Relaxed surfaces of InLaSrPt3Fe9Sb36 (P3)

Miller indices refer to the conventional cell with roughly a = 13.0 Å, c = 8.0 Å. A slab's termination, or an adsorbate's site, needn't be the most stable one. Unless it was free, the lattice is the bulk crystal's, which may come from another functional.

A (01-11) slab (18 Fe, 2 In, 2 La, 6 Pt, 72 Sb and 2 Sr atoms), relaxed in r2SCAN with the first 36 atoms held:
102
Lattice="13.0315 0 0 6.5158 13.8167 0 0 0 27.6687" pbc="T T F"
La 13.032 4.574 12.147
Sr 6.516 0.035 12.241
Fe 3.244 2.313 12.198
Fe 9.785 2.317 12.195
Fe 9.802 6.898 12.194
Fe 16.267 6.89 12.2
In 6.516 9.201 12.177
Fe 9.787 11.531 12.197
Fe 16.273 11.527 12.2
Sb 7.593 12.325 13.142
Sb 7.604 3.184 13.154
Sb 14.115 7.755 13.155
Sb 9.765 0.003 13.338
Sb 1.052 1.506 13.255
Sb 3.236 4.6 13.317
Sb 7.57 6.164 13.253
Sb 9.716 9.209 13.289
Sb 14.083 10.744 13.262
Sb 4.366 7.723 14.339
Sb 17.281 10.642 14.331
Sb 4.2 1.447 14.38
Sb 10.847 3.112 14.368
Sb 10.743 6.05 14.359
Sb 10.837 12.329 14.391
Fe 13.026 2.321 15.427
Sb 14.237 4.517 15.441
Sb 7.705 9.118 15.407
Sb 11.807 9.302 15.438
Sb 11.834 0.094 15.489
Pt 6.516 2.302 15.451
Sb 5.309 4.696 15.47
Fe 6.518 6.899 15.469
Pt 13.032 6.912 15.458
Pt 6.516 11.514 15.453
Fe 13.035 11.504 15.464
Sb 14.259 13.725 15.468
Sb 10.851 1.514 7.872
Sb 4.45 3.205 7.899
Sb 4.331 6.104 7.877
Sb 10.978 7.825 7.928
Sb 10.854 10.718 7.884
Sb 17.498 12.426 7.908
Sb 7.64 4.506 8.929
Sb 7.646 13.745 8.947
Sb 5.537 0.104 9.04
Sb 12.004 4.71 9.006
Sb 14.18 9.123 8.957
Fe 6.505 2.353 9.111
Pt 6.534 6.867 9.129
Fe 13.036 6.954 9.126
Fe 6.514 11.585 9.099
Pt 13.042 2.295 9.164
Sb 5.604 9.321 9.192
Pt 13.056 11.496 9.152
Sb 8.772 1.498 9.954
Sb 2.353 3.175 9.982
Sb 15.28 6.107 9.958
Sb 8.864 7.791 9.989
Sb 8.772 10.709 9.96
Sb 15.391 12.396 9.977
Sb 3.305 0.01 10.982
Sb 9.821 4.612 10.984
Sb 16.332 9.215 11.016
Sb 5.426 3.105 11.165
Sb 11.946 7.698 11.163
Sb 18.462 12.268 11.177
Sb 11.889 1.386 11.281
Sb 5.385 6.032 11.293
Sb 11.904 10.629 11.29
Sb 2.115 1.46 16.521
Sb 8.811 3.158 16.528
Sb 8.688 6.084 16.508
Sb 15.351 7.756 16.468
Sb 15.238 10.717 16.451
Sb 8.768 12.401 16.525
Sb 12.05 3.054 17.627
Sb 3.281 4.621 17.694
Sb 5.529 7.768 17.705
Sb 9.737 9.194 17.732
Sb 12.018 12.317 17.688
Sb 16.348 13.791 17.687
Sb 5.478 1.471 17.801
Sb 12.009 6.045 17.809
Sb 5.506 10.757 17.835
La 13.074 9.248 18.37
Fe 3.182 2.215 18.613
Fe 9.711 6.776 18.625
Fe 16.191 7.015 18.618
Fe 16.172 11.395 18.606
Fe 9.737 11.596 18.614
Fe 9.733 2.368 18.689
Sr 6.509 4.648 18.691
Sb 9.633 13.811 19.514
Sb 16.328 9.203 19.63
Sb 14.159 3.127 19.742
Sb 9.805 4.611 19.69
Sb 7.655 1.458 19.838
Sb 14.16 6.171 19.847
Sb 7.649 7.749 19.804
Sb 7.677 10.707 19.803
Sb 14.14 12.277 19.82
In 11.561 1.794 20.452
